Relaxed structures: Ia-3 Sc2O3(100) on Pca21 HfO2(100)

1 cell of Sc2O3(100) on 4 of HfO2(100), with [010] along [010]; the film is strained by +2.4% and +1.9% in the plane and −1.9% along its normal. The learned potential PET-MAD placed the film on the substrate, for up to three pairs of terminations. DFT then relaxed up to 6 Å on each side of the interface, with the rest of the substrate held and the rest of the film rigid, and the same atoms of each slab alone.

The interface (56 Hf, 208 O and 64 Sc atoms), relaxed in r2SCAN+rVV10:
328
Lattice="10.0294 0 0 0 10.0742 0 0 0 53.76" pbc="T T F"
O 0.015 3.817 7.126
O 5.029 3.817 7.126
O 0.015 8.854 7.126
O 5.029 8.854 7.126
O 2.463 1.127 7.311
O 7.478 1.127 7.311
O 2.463 6.164 7.311
O 7.478 6.164 7.311
Hf 1.203 2.534 8.06
Hf 6.218 2.534 8.06
Hf 1.203 7.571 8.06
Hf 6.218 7.571 8.06
Hf 3.792 4.989 8.242
Hf 8.807 4.989 8.242
Hf 3.792 10.026 8.242
Hf 8.807 10.026 8.242
O 2.72 3.434 8.928
O 7.735 3.434 8.928
O 2.72 8.472 8.928
O 7.735 8.472 8.928
O 0.083 1.286 9.177
O 5.097 1.286 9.177
O 0.083 6.323 9.177
O 5.097 6.323 9.177
O 0.11 3.794 9.716
O 5.124 3.794 9.716
O 0.11 8.831 9.716
O 5.124 8.831 9.716
O 2.738 0.844 10.054
O 7.753 0.844 10.054
O 2.738 5.881 10.054
O 7.753 5.881 10.054
Hf 3.818 2.518 10.65
Hf 8.833 2.518 10.65
Hf 3.818 7.554 10.65
Hf 8.833 7.554 10.65
Hf 1.179 5.009 10.976
Hf 6.193 5.009 10.976
Hf 1.179 10.046 10.976
Hf 6.193 10.046 10.976
O 2.18 3.27 11.547
O 7.194 3.27 11.547
O 2.18 8.307 11.547
O 7.194 8.307 11.547
O 4.831 1.26 11.967
O 9.846 1.26 11.967
O 4.831 6.297 11.967
O 9.846 6.297 11.967
O 4.823 3.772 12.274
O 9.838 3.772 12.274
O 4.823 8.809 12.274
O 9.838 8.809 12.274
O 2.146 0.694 12.762
O 7.16 0.694 12.762
O 2.146 5.731 12.762
O 7.16 5.731 12.762
Hf 1.165 2.522 13.28
Hf 6.18 2.522 13.28
Hf 1.165 7.559 13.28
Hf 6.18 7.559 13.28
Hf 3.849 0.003 13.621
Hf 8.864 0.003 13.621
Hf 3.849 5.04 13.621
Hf 8.864 5.04 13.621
O 2.869 3.213 14.14
O 7.884 3.213 14.14
O 2.869 8.25 14.14
O 7.884 8.25 14.14
O 0.203 1.261 14.677
O 5.218 1.261 14.677
O 0.203 6.298 14.677
O 5.218 6.298 14.677
O 0.203 3.779 14.836
O 5.218 3.779 14.836
O 0.203 8.816 14.836
O 5.218 8.816 14.836
O 2.869 0.694 15.373
O 7.884 0.694 15.373
O 2.869 5.731 15.373
O 7.884 5.731 15.373
Hf 3.849 2.522 15.892
Hf 8.864 2.522 15.892
Hf 3.849 7.559 15.892
Hf 8.864 7.559 15.892
Hf 1.165 0.003 16.233
Hf 6.18 0.003 16.233
Hf 1.165 5.04 16.233
Hf 6.18 5.04 16.233
O 2.146 3.213 16.751
O 7.16 3.213 16.751
O 2.146 8.25 16.751
O 7.16 8.25 16.751
O 4.812 1.261 17.288
O 9.826 1.261 17.288
O 4.812 6.298 17.288
O 9.826 6.298 17.288
O 4.812 3.779 17.447
O 9.826 3.779 17.447
O 4.812 8.816 17.447
O 9.826 8.816 17.447
O 2.146 0.694 17.985
O 7.16 0.694 17.985
O 2.146 5.731 17.985
O 7.16 5.731 17.985
Hf 1.165 2.522 18.503
Hf 6.18 2.522 18.503
Hf 1.165 7.559 18.503
Hf 6.18 7.559 18.503
Hf 3.849 0.003 18.844
Hf 8.864 0.003 18.844
Hf 3.849 5.04 18.844
Hf 8.864 5.04 18.844
O 2.869 3.213 19.362
O 7.884 3.213 19.362
O 2.869 8.25 19.362
O 7.884 8.25 19.362
O 5.209 1.255 19.844
O 0.215 1.247 19.853
O 0.192 6.29 19.868
O 5.212 6.287 19.875
O 5.206 8.803 20.045
O 0.175 8.82 20.142
O 0.198 3.767 20.156
O 5.219 3.775 20.2
O 7.864 0.753 20.507
O 2.861 0.734 20.612
O 2.836 5.768 20.564
O 7.856 5.768 20.618
Hf 8.845 2.485 21.138
Hf 3.849 7.541 21.125
Hf 8.816 7.559 21.144
Hf 3.864 2.488 21.151
Hf 6.196 10.059 21.373
Hf 1.182 5.066 21.465
Hf 1.181 10.072 21.486
Hf 6.213 5.049 21.567
O 2.193 8.322 22.021
O 7.182 8.322 22.004
O 2.357 3.404 22.136
O 7.359 3.4 22.164
O 4.94 1.264 22.399
O 9.948 1.325 22.407
O 9.858 6.33 22.438
O 4.841 6.298 22.462
O 4.823 8.839 22.668
O 7.337 0.865 22.927
O 9.965 3.836 22.897
O 9.92 8.885 22.905
O 5.012 3.8 23.042
O 2.263 5.953 23.132
O 2.256 0.862 23.263
O 7.196 5.934 23.332
Hf 1.252 2.506 23.82
Hf 1.183 7.521 23.772
Hf 6.393 2.373 23.943
Hf 6.105 7.635 23.891
Hf 3.95 0.055 24.007
Hf 3.76 5.02 24.021
Hf 8.824 5.078 24.02
Hf 8.704 0.074 24.09
O 7.771 8.467 24.615
O 2.559 8.552 24.769
O 4.804 1.608 24.889
O 2.276 3.886 24.95
O 9.976 1.516 24.973
O 7.752 3.646 24.952
O 0.186 6.12 25.053
O 4.768 6.34 25.09
O 5.161 8.99 25.256
O 7.402 1.072 25.379
Sc 8.731 2.205 26.549
Sc 3.699 7.922 26.474
Sc 6.184 0.073 26.783
Sc 1.189 5.078 26.811
O 9.571 3.854 27.348
O 2.832 6.312 27.336
O 4.767 1.32 27.633
O 7.619 8.856 27.593
O 2.389 9.002 27.568
O 10.021 1.138 27.655
O 4.985 8.713 27.923
O 7.403 1.449 27.987
O 2.195 3.845 28.077
O 0.189 6.305 28.075
Sc 3.625 0.044 28.749
Sc 8.752 0.025 28.776
Sc 0.861 2.506 28.834
Sc 1.521 7.657 28.795
Sc 3.494 5.102 28.906
Sc 8.907 5.06 28.91
Sc 6.53 7.861 28.929
Sc 5.858 2.301 28.968
O 2.38 1.443 29.741
O 7.4 3.704 29.7
O 4.995 6.469 29.693
O 10.017 8.701 29.738
O 4.674 3.724 30.028
O 7.718 6.443 30.008
O 0.09 4.088 30.137
O 2.276 6.07 30.131
O 5.068 0.941 30.204
O 7.311 9.202 30.193
O 9.714 1.37 30.297
O 2.688 8.784 30.252
Sc 6.197 5.083 30.796
Sc 1.179 0.037 30.903
Sc 3.656 2.175 31.236
Sc 8.699 2.901 31.248
Sc 3.692 7.256 31.239
Sc 8.731 7.974 31.232
Sc 1.181 5.08 31.625
Sc 6.192 0.039 31.671
O 7.712 1.369 32.266
O 2.695 3.74 32.266
O 9.688 6.413 32.266
O 4.673 8.786 32.264
O 2.271 1.016 32.388
O 7.295 4.107 32.386
O 5.089 6.048 32.386
O 0.084 9.138 32.389
O 4.996 1.443 32.766
O 10.008 3.676 32.766
O 2.378 6.478 32.766
O 7.389 8.712 32.767
Sc 3.685 0.043 33.657
Sc 8.701 0.04 33.656
Sc 1.53 2.56 33.657
Sc 6.545 2.559 33.656
Sc 3.685 5.076 33.654
Sc 8.7 5.075 33.658
Sc 0.826 7.592 33.657
Sc 5.84 7.594 33.655
O 10.011 1.442 34.546
O 4.995 3.677 34.546
O 7.392 6.479 34.547
O 2.374 8.712 34.544
O 7.286 1.015 34.923
O 2.283 4.107 34.926
O 0.075 6.046 34.925
O 5.097 9.138 34.923
O 2.698 1.37 35.047
O 7.712 3.741 35.045
O 4.671 6.413 35.045
O 9.687 8.783 35.047
Sc 1.178 0.041 35.718
Sc 6.191 5.077 35.72
Sc 8.699 2.197 36.069
Sc 3.684 2.921 36.07
Sc 8.7 7.234 36.069
Sc 3.682 7.959 36.069
Sc 6.192 0.039 36.42
Sc 1.178 5.077 36.42
O 4.673 1.376 37.093
O 9.687 3.749 37.091
O 2.697 6.406 37.093
O 7.71 8.777 37.093
O 0.074 1.011 37.214
O 5.098 4.101 37.216
O 7.286 6.053 37.215
O 2.28 9.144 37.213
O 7.392 1.441 37.593
O 2.374 3.675 37.594
O 10.01 6.48 37.593
O 4.993 8.713 37.593
Sc 3.685 0.038 38.485
Sc 8.699 0.039 38.481
Sc 0.825 2.557 38.482
Sc 5.841 2.555 38.484
Sc 3.687 5.078 38.483
Sc 8.7 5.08 38.484
Sc 1.53 7.597 38.483
Sc 6.545 7.597 38.484
O 2.377 1.442 39.374
O 7.389 3.675 39.371
O 4.996 6.48 39.373
O 10.009 8.714 39.373
O 5.09 1.009 39.752
O 0.082 4.101 39.75
O 2.272 6.052 39.75
O 7.298 9.144 39.753
O 9.685 1.376 39.873
O 4.673 3.746 39.874
O 7.712 6.407 39.874
O 2.697 8.778 39.872
Sc 1.176 0.04 40.521
Sc 6.191 5.077 40.485
Sc 3.691 2.23 40.894
Sc 8.724 2.932 40.891
Sc 3.658 7.222 40.892
Sc 8.692 7.925 40.895
Sc 1.177 5.076 41.215
Sc 6.193 0.04 41.326
O 2.658 3.756 41.862
O 7.344 4.16 41.939
O 5.039 5.993 41.94
O 9.726 6.396 41.862
O 2.288 1.038 42.025
O 0.067 9.115 42.025
O 7.718 1.394 42.107
O 4.668 8.758 42.109
O 4.999 1.392 42.443
O 10.023 3.642 42.385
O 2.363 6.51 42.385
O 7.388 8.76 42.442
Sc 8.84 0.001 43.211
Sc 3.545 0.078 43.209
Sc 6.532 2.834 43.197
Sc 5.853 7.317 43.198
Sc 1.533 2.679 43.299
Sc 0.82 7.473 43.298
Sc 8.748 4.97 43.404
Sc 3.635 5.181 43.407
O 0.188 1.287 44.027
O 4.936 3.709 43.97
O 7.45 6.445 43.973
O 2.168 8.864 44.02
O 7.612 3.741 44.569
O 2.348 4.012 44.566
O 0.01 6.136 44.562
O 4.773 6.41 44.572
O 2.902 1.215 44.879
O 9.485 8.934 44.881
Sc 1.177 0.037 45.104
Sc 3.813 3.027 45.484
Sc 8.578 7.117 45.489
Sc 6.193 5.074 45.581
O 5.003 3.896 46.642
O 7.379 6.25 46.642

The strained slab of Ia-3 Sc2O3(100) alone (96 O and 64 Sc atoms), relaxed in r2SCAN+rVV10:
160
Lattice="10.0294 0 0 0 10.0742 0 0 0 34.56" pbc="T T F"
O 7.384 1.194 6.699
O 4.982 8.96 6.699
Sc 6.183 0.04 7.759
Sc 8.581 2.073 7.845
Sc 3.786 8.08 7.845
Sc 1.168 5.076 8.221
O 9.477 3.887 8.49
O 2.889 6.266 8.491
O -0.001 1.091 8.787
O 4.763 1.378 8.776
O 7.603 8.774 8.776
O 2.338 9.061 8.786
O 2.147 3.838 9.326
O 0.189 6.314 9.325
O 7.445 1.415 9.373
O 4.921 8.735 9.373
Sc 3.63 0.139 9.941
Sc 8.737 10.011 9.94
Sc 0.806 2.441 10.046
Sc 1.532 7.71 10.046
Sc 5.845 2.28 10.148
Sc 8.84 5.037 10.132
Sc 3.527 5.115 10.132
Sc 6.523 7.871 10.148
O 7.381 3.722 10.909
O 4.986 6.429 10.91
O 2.35 1.47 10.963
O 10.017 8.681 10.963
O 4.657 3.717 11.244
O 7.709 6.434 11.244
O 0.061 4.08 11.331
O 2.276 6.072 11.331
O 5.037 0.952 11.406
O 7.33 9.199 11.406
O 9.707 1.359 11.486
O 2.66 8.792 11.485
Sc 6.184 5.076 12.02
Sc 1.169 0.038 12.128
Sc 3.65 2.185 12.45
Sc 8.682 2.889 12.45
Sc 3.685 7.263 12.45
Sc 8.717 7.965 12.451
Sc 1.168 5.076 12.827
Sc 6.184 0.038 12.863
O 7.704 1.367 13.476
O 2.687 3.738 13.477
O 9.679 6.412 13.477
O 4.664 8.784 13.475
O 2.262 1.014 13.599
O 7.287 4.105 13.597
O 5.08 6.046 13.597
O 0.075 9.136 13.6
O 4.987 1.441 13.977
O 9.999 3.674 13.977
O 2.369 6.476 13.977
O 7.381 8.71 13.978
Sc 3.677 0.041 14.867
Sc 8.693 0.039 14.866
Sc 1.521 2.558 14.867
Sc 6.537 2.558 14.867
Sc 3.676 5.074 14.865
Sc 8.691 5.073 14.869
Sc 0.818 7.59 14.867
Sc 5.831 7.592 14.866
O 10.002 1.441 15.757
O 4.986 3.675 15.756
O 7.383 6.477 15.758
O 2.365 8.71 15.755
O 7.278 1.013 16.134
O 2.274 4.105 16.137
O 0.067 6.044 16.136
O 5.088 9.136 16.134
O 2.689 1.368 16.258
O 7.704 3.739 16.256
O 4.662 6.411 16.256
O 9.679 8.782 16.258
Sc 1.169 0.039 16.929
Sc 6.183 5.075 16.93
Sc 8.691 2.195 17.28
Sc 3.676 2.92 17.281
Sc 8.692 7.232 17.28
Sc 3.674 7.957 17.28
Sc 6.183 0.037 17.631
Sc 1.17 5.075 17.631
O 4.665 1.374 18.304
O 9.679 3.747 18.302
O 2.689 6.404 18.303
O 7.701 8.775 18.304
O 0.066 1.009 18.424
O 5.09 4.099 18.427
O 7.277 6.051 18.426
O 2.272 9.142 18.424
O 7.384 1.439 18.804
O 2.366 3.673 18.805
O 10.002 6.478 18.804
O 4.984 8.711 18.804
Sc 3.677 0.036 19.696
Sc 8.691 0.037 19.692
Sc 0.816 2.555 19.693
Sc 5.832 2.553 19.695
Sc 3.678 5.076 19.694
Sc 8.691 5.078 19.695
Sc 1.522 7.595 19.694
Sc 6.536 7.595 19.695
O 2.369 1.44 20.585
O 7.38 3.673 20.582
O 4.988 6.478 20.584
O 10.001 8.712 20.584
O 5.081 1.007 20.963
O 0.074 4.099 20.961
O 2.263 6.05 20.961
O 7.289 9.142 20.964
O 9.677 1.374 21.083
O 4.664 3.744 21.085
O 7.704 6.405 21.085
O 2.689 8.776 21.083
Sc 1.167 0.038 21.732
Sc 6.183 5.075 21.696
Sc 3.683 2.228 22.105
Sc 8.716 2.93 22.102
Sc 3.649 7.22 22.103
Sc 8.683 7.924 22.106
Sc 1.169 5.074 22.426
Sc 6.184 0.038 22.537
O 2.65 3.754 23.072
O 7.336 4.158 23.15
O 9.717 6.394 23.073
O 2.279 1.036 23.236
O 5.031 5.991 23.151
O 0.058 9.113 23.236
O 7.71 1.392 23.318
O 4.659 8.756 23.32
O 10.014 3.64 23.595
O 2.354 6.508 23.596
O 4.99 1.39 23.654
O 7.38 8.758 23.653
Sc 8.831 -0.001 24.422
Sc 3.537 0.076 24.42
Sc 6.524 2.832 24.408
Sc 5.845 7.315 24.409
Sc 1.525 2.677 24.51
Sc 0.812 7.471 24.509
Sc 8.739 4.968 24.615
Sc 3.626 5.18 24.617
O 0.179 1.286 25.238
O 4.928 3.708 25.181
O 7.441 6.444 25.184
O 2.159 8.862 25.231
O 7.604 3.739 25.78
O 2.34 4.01 25.777
O 0.001 6.134 25.772
O 4.765 6.408 25.783
O 2.893 1.213 26.09
O 9.476 8.932 26.092
Sc 1.169 0.035 26.315
Sc 3.805 3.025 26.695
Sc 8.569 7.116 26.7
Sc 6.184 5.072 26.792
O 4.995 3.894 27.853
O 7.371 6.248 27.853

The interface (56 Hf, 208 O and 64 Sc atoms), relaxed in r2SCAN+rVV10:
328
Lattice="10.0294 0 0 0 10.0742 0 0 0 53.76" pbc="T T F"
O 0.015 3.817 7.177
O 5.029 3.817 7.177
O 0.015 8.854 7.177
O 5.029 8.854 7.177
O 2.463 1.127 7.363
O 7.478 1.127 7.363
O 2.463 6.164 7.363
O 7.478 6.164 7.363
Hf 1.203 2.534 8.111
Hf 6.218 2.534 8.111
Hf 1.203 7.571 8.111
Hf 6.218 7.571 8.111
Hf 3.792 4.989 8.293
Hf 8.807 4.989 8.293
Hf 3.792 10.026 8.293
Hf 8.807 10.026 8.293
O 2.72 3.434 8.979
O 7.735 3.434 8.979
O 2.72 8.472 8.979
O 7.735 8.472 8.979
O 0.083 1.286 9.228
O 5.097 1.286 9.228
O 0.083 6.323 9.228
O 5.097 6.323 9.228
O 0.11 3.794 9.767
O 5.124 3.794 9.767
O 0.11 8.831 9.767
O 5.124 8.831 9.767
O 2.738 0.844 10.105
O 7.753 0.844 10.105
O 2.738 5.881 10.105
O 7.753 5.881 10.105
Hf 3.818 2.518 10.702
Hf 8.833 2.518 10.702
Hf 3.818 7.554 10.702
Hf 8.833 7.554 10.702
Hf 1.179 5.009 11.027
Hf 6.193 5.009 11.027
Hf 1.179 10.046 11.027
Hf 6.193 10.046 11.027
O 2.18 3.27 11.598
O 7.194 3.27 11.598
O 2.18 8.307 11.598
O 7.194 8.307 11.598
O 4.831 1.26 12.019
O 9.846 1.26 12.019
O 4.831 6.297 12.019
O 9.846 6.297 12.019
O 4.823 3.772 12.325
O 9.838 3.772 12.325
O 4.823 8.809 12.325
O 9.838 8.809 12.325
O 2.146 0.694 12.813
O 7.16 0.694 12.813
O 2.146 5.731 12.813
O 7.16 5.731 12.813
Hf 1.165 2.522 13.332
Hf 6.18 2.522 13.332
Hf 1.165 7.559 13.332
Hf 6.18 7.559 13.332
Hf 3.849 0.003 13.673
Hf 8.864 0.003 13.673
Hf 3.849 5.04 13.673
Hf 8.864 5.04 13.673
O 2.869 3.213 14.191
O 7.884 3.213 14.191
O 2.869 8.25 14.191
O 7.884 8.25 14.191
O 0.203 1.261 14.728
O 5.218 1.261 14.728
O 0.203 6.298 14.728
O 5.218 6.298 14.728
O 0.203 3.779 14.887
O 5.218 3.779 14.887
O 0.203 8.816 14.887
O 5.218 8.816 14.887
O 2.869 0.694 15.425
O 7.884 0.694 15.425
O 2.869 5.731 15.425
O 7.884 5.731 15.425
Hf 3.849 2.522 15.943
Hf 8.864 2.522 15.943
Hf 3.849 7.559 15.943
Hf 8.864 7.559 15.943
Hf 1.165 0.003 16.284
Hf 6.18 0.003 16.284
Hf 1.165 5.04 16.284
Hf 6.18 5.04 16.284
O 2.146 3.213 16.802
O 7.16 3.213 16.802
O 2.146 8.25 16.802
O 7.16 8.25 16.802
O 4.812 1.261 17.339
O 9.826 1.261 17.339
O 4.812 6.298 17.339
O 9.826 6.298 17.339
O 4.812 3.779 17.498
O 9.826 3.779 17.498
O 4.812 8.816 17.498
O 9.826 8.816 17.498
O 2.146 0.694 18.036
O 7.16 0.694 18.036
O 2.146 5.731 18.036
O 7.16 5.731 18.036
Hf 1.165 2.522 18.554
Hf 6.18 2.522 18.554
Hf 1.165 7.559 18.554
Hf 6.18 7.559 18.554
Hf 3.849 0.003 18.895
Hf 8.864 0.003 18.895
Hf 3.849 5.04 18.895
Hf 8.864 5.04 18.895
O 2.869 3.213 19.413
O 7.884 3.213 19.413
O 2.869 8.25 19.413
O 7.884 8.25 19.413
O 0.202 1.241 19.911
O 5.205 1.262 19.917
O 0.205 6.283 19.893
O 5.19 6.313 19.901
O 5.238 3.789 20.123
O 0.158 3.758 20.215
O 0.194 8.807 20.169
O 5.208 8.835 20.215
O 2.872 0.698 20.645
O 7.838 0.749 20.636
O 7.842 5.822 20.603
O 2.863 5.73 20.669
Hf 3.859 2.519 21.179
Hf 8.83 2.468 21.227
Hf 8.864 7.542 21.172
Hf 3.831 7.561 21.193
Hf 1.232 4.936 21.538
Hf 6.19 5.083 21.463
Hf 1.222 10.036 21.503
Hf 6.152 0.073 21.567
O 2.179 3.161 22.091
O 7.314 3.457 22.141
O 2.195 8.265 22.097
O 7.283 8.461 22.128
O 9.872 6.194 22.393
O 9.93 1.208 22.465
O 4.907 1.376 22.499
O 4.877 6.337 22.454
O 4.832 3.85 22.703
O 9.866 8.731 22.884
O 4.849 8.924 22.999
O 9.953 3.692 23.055
O 2.29 0.733 23.248
O 7.318 1.036 23.239
O 7.223 5.97 23.246
O 2.202 5.763 23.316
Hf 1.145 7.378 23.835
Hf 6.21 7.616 23.832
Hf 1.199 2.291 23.929
Hf 6.148 2.64 23.901
Hf 8.818 5.066 24.021
Hf 8.721 9.979 24.007
Hf 3.929 5.035 24.07
Hf 3.715 0.038 24.396
O 2.59 3.452 24.773
O 7.616 3.739 24.916
O 7.473 8.709 24.866
O 9.89 6.392 24.962
O 4.766 6.711 24.957
O 2.464 8.404 25.001
O 0.084 0.855 25.07
O 5.142 1.304 25.07
O 5.089 3.909 25.271
O 2.835 0.761 26.075
Sc 3.783 2.585 26.376
Sc 3.759 7.461 26.685
Sc 6.479 4.342 26.824
Sc 1.103 9.696 26.762
O 9.754 8.432 27.388
O 4.459 5.863 27.527
O 7.808 3.112 27.616
O 5.088 8.547 27.562
O 2.52 3.226 27.706
O 0.329 5.434 27.718
O 5.143 3.192 27.891
O 7.287 5.778 27.904
O 2.391 8.415 27.88
O 0.336 0.803 28.106
Sc 8.887 4.622 28.678
Sc 0.829 7.012 28.671
Sc 5.973 7.002 28.785
Sc 3.693 4.548 28.879
Sc 8.98 9.539 28.862
Sc 1.5 2.154 29.017
Sc 6.641 2.248 28.978
Sc 3.861 9.494 28.981
O 5.087 0.928 29.693
O 2.453 6.032 29.733
O 7.479 8.202 29.7
O 0.018 3.212 29.806
O 2.426 0.527 30.063
O 7.814 0.876 30.053
O 5.154 5.537 30.111
O 0.167 8.653 30.131
O 7.346 3.631 30.193
O 9.73 5.957 30.224
O 4.785 8.282 30.256
O 2.724 3.297 30.363
Sc 1.212 4.671 30.914
Sc 6.336 9.625 30.869
Sc 3.752 6.725 31.244
Sc 8.784 7.458 31.238
Sc 3.77 1.722 31.265
Sc 8.779 2.463 31.265
Sc 6.27 4.62 31.621
Sc 1.268 9.622 31.596
O 9.771 0.905 32.269
O 4.755 3.278 32.267
O 7.795 5.935 32.268
O 2.778 8.306 32.269
O 5.172 0.54 32.389
O 0.167 3.63 32.392
O 2.354 5.582 32.391
O 7.378 8.673 32.388
O 2.461 0.97 32.769
O 7.472 3.203 32.77
O 5.079 6.009 32.768
O 0.061 8.242 32.769
Sc 0.909 2.083 33.659
Sc 5.923 2.086 33.657
Sc 3.768 4.609 33.659
Sc 8.784 4.606 33.658
Sc 1.613 7.126 33.659
Sc 6.628 7.125 33.659
Sc 3.768 9.642 33.657
Sc 8.783 9.641 33.661
O 2.457 3.204 34.547
O 0.064 6.008 34.549
O 5.078 8.243 34.548
O 7.475 0.97 34.55
O 0.158 0.538 34.927
O 5.18 3.63 34.926
O 7.369 5.581 34.926
O 2.366 8.673 34.929
O 4.754 0.905 35.048
O 9.77 3.275 35.05
O 2.781 5.936 35.05
O 7.795 8.306 35.048
Sc 1.261 4.607 35.721
Sc 6.275 9.643 35.722
Sc 8.783 1.726 36.072
Sc 3.765 2.45 36.072
Sc 8.782 6.763 36.072
Sc 3.768 7.487 36.073
Sc 6.275 4.605 36.422
Sc 1.261 9.643 36.423
O 2.78 0.898 37.095
O 7.793 3.269 37.096
O 4.756 5.942 37.096
O 9.77 8.315 37.094
O 7.369 0.545 37.218
O 2.364 3.636 37.215
O 0.157 5.577 37.216
O 5.181 8.666 37.219
O 0.064 0.972 37.596
O 5.076 3.205 37.596
O 7.475 6.006 37.596
O 2.457 8.241 37.597
Sc 1.614 2.088 38.486
Sc 6.628 2.089 38.486
Sc 3.768 4.604 38.488
Sc 8.782 4.604 38.484
Sc 0.908 7.123 38.485
Sc 5.924 7.121 38.486
Sc 3.77 9.643 38.485
Sc 8.783 9.646 38.486
O 5.079 0.971 39.376
O 0.063 3.206 39.375
O 2.46 6.007 39.377
O 7.472 8.241 39.374
O 2.354 0.544 39.753
O 7.381 3.636 39.756
O 5.173 5.575 39.755
O 0.165 8.667 39.753
O 7.795 0.899 39.877
O 2.78 3.269 39.875
O 9.768 5.942 39.875
O 4.756 8.312 39.877
Sc 6.279 9.633 40.526
Sc 1.239 4.62 40.55
Sc 3.74 1.707 40.887
Sc 8.784 2.456 40.886
Sc 3.742 6.81 40.88
Sc 8.79 7.481 40.903
Sc 1.33 9.585 41.23
Sc 6.257 4.644 41.258
O 9.826 0.885 41.826
O 7.774 5.933 41.924
O 2.824 8.318 41.919
O 5.158 0.534 41.954
O 2.336 5.603 42.001
O 7.411 8.682 42.021
O 4.735 3.307 42.067
O 0.096 3.652 42.099
O 2.476 0.988 42.374
O 7.434 3.247 42.441
O 5.044 6.052 42.409
O 0.095 8.203 42.399
Sc 5.87 1.931 43.136
Sc 0.967 1.995 43.221
Sc 3.604 4.725 43.206
Sc 8.908 9.643 43.22
Sc 8.666 4.597 43.305
Sc 6.513 7.241 43.287
Sc 1.739 7.312 43.484
Sc 3.731 9.655 43.538
O 7.484 0.956 43.956
O 2.288 3.321 44.025
O 5.281 8.465 44.203
O 0.094 6.088 44.4
O 0.061 0.723 44.51
O 2.288 8.8 44.493
O 4.878 1.049 44.614
O 7.358 5.743 44.588
O 2.767 5.814 44.685
O 7.974 8.415 44.703
O 9.519 3.514 44.988
Sc 1.314 4.575 45.089
Sc 6.345 9.909 45.264
Sc 8.679 1.672 45.448
Sc 8.636 6.821 45.435
O 7.514 0.681 46.611
